Relaxed structures: K2LiAs

One point defect at a time was put into K2LiAs: As-on-Li antisite; K vacancy; As vacancy. The perfect cell has 32 atoms. Its lattice was held, and the atoms relaxed.

K2LiAs (Cmcm), relaxed in r2SCAN:
{"group": "Cmcm", "cell": {"a": 10.063, "b": 8.091, "c": 5.966}, "sites": [["As", "4c", 0, 0.2437, 0.75], ["K", "8g", 0.167, 0.3675, 0.25], ["Li", "4a", 0, 0, 0]]}

K2LiAs (Cmcm), relaxed in r2SCAN+D4:
{"group": "Cmcm", "cell": {"a": 10.03, "b": 8.074, "c": 5.944}, "sites": [["As", "4c", 0, 0.2441, 0.75], ["K", "8g", 0.167, 0.3676, 0.25], ["Li", "4a", 0, 0, 0]]}

A neutral As-on-Li antisite in K2LiAs (Cmcm), 32-atom cell, relaxed in r2SCAN:
32
Lattice="0 8.0908 5.9663 0 -8.0908 5.9663 10.0633 0 0" pbc="T T T"
K 3.401 -1.037 1.448
K 6.716 -1.054 1.457
Li 9.991 0.139 2.673
K 3.352 1.065 4.429
K 6.719 1.093 4.446
K 1.633 5.145 4.449
As 0.212 -6.097 4.541
K 1.784 -2.863 4.52
K 8.428 -2.866 4.514
As 5.1 -2.06 4.456
As 0.003 1.952 4.453
K 8.372 5.153 4.484
As 4.993 6.002 4.476
Li 5.037 -4.035 5.954
Li 0.014 0 5.959
Li 5.037 4.034 5.963
As 4.993 -6.002 7.441
K 8.372 -5.153 7.434
K 1.784 2.863 7.397
K 8.428 2.865 7.403
As 0.212 6.097 7.376
K 1.633 -5.146 7.468
As 0.003 -1.952 7.464
K 3.352 -1.065 7.488
K 6.719 -1.093 7.472
As 5.1 2.059 7.461
Li 4.997 -4.046 8.942
Li 5.086 4.045 8.942
Li 9.991 -0.14 9.244
K 3.401 1.037 10.47
K 6.716 1.053 10.461
As 9.373 0 11.925

A neutral As-on-Li antisite in K2LiAs (Cmcm), 32-atom cell, relaxed in PBEsol:
32
Lattice="0 8.0367 5.9178 0 -8.0367 5.9178 9.99 0 0" pbc="T T T"
K 6.673 -1.056 1.446
K 3.363 -1.043 1.439
Li 9.918 0.136 2.666
As 5.064 -2.024 4.42
K 3.316 1.069 4.395
K 6.685 1.093 4.41
As 0.005 1.968 4.423
K 1.633 5.114 4.416
K 8.301 5.12 4.444
As 4.959 5.985 4.44
As 0.205 -6.048 4.51
K 1.781 -2.842 4.479
K 8.355 -2.846 4.475
Li 5.001 -4.008 5.906
Li 0.017 0 5.91
Li 5.001 4.007 5.914
K 1.781 2.841 7.342
K 8.355 2.845 7.346
As 0.205 6.047 7.311
As 4.959 -5.985 7.381
K 1.633 -5.115 7.405
K 8.301 -5.12 7.376
As 0.005 -1.968 7.398
K 3.316 -1.069 7.425
K 6.685 -1.093 7.41
As 5.064 2.024 7.4
Li 4.963 -4.019 8.869
Li 5.048 4.018 8.869
Li 9.918 -0.136 9.155
K 3.363 1.042 10.382
K 6.673 1.056 10.374
As 9.304 0 11.828

A neutral As-on-Li antisite in K2LiAs (Cmcm), 32-atom cell, relaxed in r2SCAN+D4:
32
Lattice="0 8.0741 5.9438 0 -8.0741 5.9438 10.0301 0 0" pbc="T T T"
K 3.388 -1.032 1.444
K 6.694 -1.052 1.453
Li 9.957 0.14 2.666
As 5.083 -2.053 4.44
K 3.341 1.06 4.414
K 6.698 1.087 4.429
As 0.003 1.952 4.438
K 1.628 5.136 4.432
As 0.21 -6.081 4.518
K 1.778 -2.86 4.503
K 8.401 -2.863 4.495
K 8.343 5.141 4.466
As 4.977 5.993 4.459
Li 5.021 -4.026 5.932
Li 0.013 0 5.936
Li 5.021 4.026 5.94
As 4.977 -5.993 7.413
K 1.628 -5.136 7.441
K 8.343 -5.141 7.406
As 0.003 -1.952 7.435
K 6.698 -1.088 7.443
As 5.083 2.053 7.433
K 1.778 2.859 7.37
K 8.401 2.863 7.377
As 0.21 6.08 7.354
K 3.341 -1.06 7.458
Li 4.981 -4.037 8.908
Li 5.069 4.037 8.908
Li 9.957 -0.14 9.206
K 3.388 1.032 10.429
K 6.694 1.052 10.42
As 9.344 0 11.88

A neutral K vacancy in K2LiAs (Cmcm), 32-atom cell, spin-polarized, relaxed in r2SCAN:
31
Lattice="0 8.0908 5.9663 0 -8.0908 5.9663 10.0633 0 0" pbc="T T T"
As 0.232 -1.948 1.492
K 4.028 -1.098 1.492
Li 5.052 -4.056 3.03
Li 0.092 0.049 2.969
K 6.725 0.832 4.09
K 8.308 -2.9 4.324
K 1.67 5.12 4.45
K 1.67 -2.971 4.5
K 3.339 1.077 4.48
As 10.008 1.998 4.468
As 4.969 -2.095 4.577
K 8.308 5.191 4.626
Li 5.052 4.035 5.92
Li 0.092 -8.041 5.98
Li 4.991 -4.055 6.001
Li 10.018 0.02 5.957
As 4.921 -5.989 7.458
K 1.638 -5.095 7.458
K 8.319 -4.983 7.458
As 10.002 -1.936 7.458
K 3.307 -1.062 7.458
K 6.654 -0.977 7.458
As 4.969 2.093 7.458
K 8.278 2.836 7.458
K 1.659 2.987 7.458
Li 4.991 -4.055 8.915
Li 10.018 0.02 8.959
As 4.969 -2.095 10.339
K 3.339 1.077 10.436
As 10.008 1.998 10.448
K 6.725 0.832 10.825

A neutral K vacancy in K2LiAs (Cmcm), 32-atom cell, spin-polarized, relaxed in PBEsol:
31
Lattice="0 8.0367 5.9178 0 -8.0367 5.9178 9.99 0 0" pbc="T T T"
As 0.262 -1.942 1.479
K 3.921 -1.113 1.479
Li 0.094 0.052 2.932
Li 5.016 -4.038 3.01
K 6.699 0.804 4.002
K 8.247 -2.857 4.226
As 9.924 -6.023 4.449
K 1.668 -2.931 4.443
K 3.296 1.068 4.441
As 9.924 2.014 4.428
K 1.668 5.106 4.434
As 4.938 -2.065 4.543
K 8.247 5.179 4.651
Li 0.094 -7.984 5.945
Li 4.971 -4.036 5.947
Li 9.951 0.026 5.899
Li 5.016 3.999 5.866
As 4.869 -5.973 7.397
K 1.634 -5.068 7.397
K 8.259 -4.912 7.397
As 9.942 -1.93 7.397
K 3.277 -1.074 7.397
K 6.629 -0.979 7.397
As 4.916 2.052 7.397
K 8.197 2.776 7.397
K 1.64 2.978 7.397
Li 4.971 -4.036 8.847
Li 9.951 0.026 8.896
As 4.938 -2.065 10.252
K 3.296 1.068 10.353
K 6.699 0.804 10.793

A neutral K vacancy in K2LiAs (Cmcm), 32-atom cell, spin-polarized, relaxed in r2SCAN+D4:
31
Lattice="0 8.0741 5.9438 0 -8.0741 5.9438 10.0301 0 0" pbc="T T T"
As 0.232 -1.943 1.486
K 4.007 -1.099 1.486
Li 5.036 -4.05 3.018
Li 0.089 0.051 2.958
K 6.703 0.832 4.078
K 8.282 -2.89 4.302
K 1.665 5.108 4.434
K 1.665 -2.967 4.482
K 3.325 1.072 4.46
As 9.974 1.997 4.452
As 4.954 -2.091 4.559
K 8.282 5.184 4.614
Li 9.986 0.022 5.934
Li 5.036 4.025 5.898
Li 0.089 -8.023 5.958
Li 4.977 -4.049 5.978
As 4.902 -5.981 7.43
K 1.631 -5.085 7.43
K 8.288 -4.972 7.43
As 9.971 -1.932 7.43
K 3.298 -1.06 7.43
K 6.636 -0.976 7.43
As 4.955 2.085 7.43
K 8.253 2.835 7.43
K 1.654 2.98 7.43
Li 4.977 -4.049 8.881
Li 9.986 0.022 8.925
As 4.954 -2.091 10.3
K 3.325 1.072 10.399
As 9.974 1.997 10.408
K 6.703 0.832 10.781

A neutral As vacancy in K2LiAs (Cmcm), 32-atom cell, relaxed in r2SCAN:
{"group": "Amm2", "cell": {"a": 10.063, "b": 11.933, "c": 16.182}, "sites": [["As", "2a", 0, 0, 0.2532], ["As", "2a", 0, 0, 0.7518], ["As", "2b", 0.5, 0, 0.5041], ["As", "4d", 0, 0.2499, 0.9964], ["As", "4e", 0.5, 0.243, 0.753], ["K", "4c", 0.1624, 0, 0.06], ["K", "4c", 0.1661, 0, 0.5596], ["K", "4c", 0.3269, 0, 0.8014], ["K", "4c", 0.3326, 0, 0.3064], ["K", "8f", 0.1673, 0.2491, 0.1909], ["K", "8f", 0.3274, 0.2377, 0.439], ["Li", "4d", 0, 0.1241, 0.3751], ["Li", "4d", 0, 0.1245, 0.8745], ["Li", "4e", 0.5, 0.1273, 0.6249], ["Li", "4e", 0.5, 0.1282, 0.1335]]}

A neutral As vacancy in K2LiAs (Cmcm), 32-atom cell, relaxed in PBEsol:
{"group": "Amm2", "cell": {"a": 9.99, "b": 11.836, "c": 16.073}, "sites": [["As", "2a", 0, 0, 0.2515], ["As", "2a", 0, 0, 0.7502], ["As", "2b", 0.5, 0, 0.5027], ["As", "4d", 0, 0.2499, 0.9975], ["As", "4e", 0.5, 0.243, 0.7542], ["K", "4c", 0.1638, 0, 0.0595], ["K", "4c", 0.1672, 0, 0.5583], ["K", "4c", 0.3257, 0, 0.8009], ["K", "4c", 0.3312, 0, 0.3067], ["K", "8f", 0.1683, 0.2494, 0.1914], ["K", "8f", 0.3264, 0.2386, 0.4396], ["Li", "4d", 0, 0.1241, 0.3748], ["Li", "4d", 0, 0.1242, 0.8744], ["Li", "4e", 0.5, 0.1266, 0.6251], ["Li", "4e", 0.5, 0.1281, 0.1336]]}

A neutral As vacancy in K2LiAs (Cmcm), 32-atom cell, relaxed in r2SCAN+D4:
{"group": "Amm2", "cell": {"a": 10.03, "b": 11.888, "c": 16.148}, "sites": [["As", "2a", 0, 0, 0.2531], ["As", "2a", 0, 0, 0.7519], ["As", "2b", 0.5, 0, 0.5039], ["As", "4d", 0, 0.25, 0.9967], ["As", "4e", 0.5, 0.2433, 0.7529], ["K", "4c", 0.1628, 0, 0.06], ["K", "4c", 0.1663, 0, 0.5599], ["K", "4c", 0.327, 0, 0.8019], ["K", "4c", 0.3326, 0, 0.3061], ["K", "8f", 0.1674, 0.2491, 0.1909], ["K", "8f", 0.3273, 0.2377, 0.439], ["Li", "4d", 0, 0.124, 0.3752], ["Li", "4d", 0, 0.1245, 0.8746], ["Li", "4e", 0.5, 0.1272, 0.6248], ["Li", "4e", 0.5, 0.128, 0.1328]]}
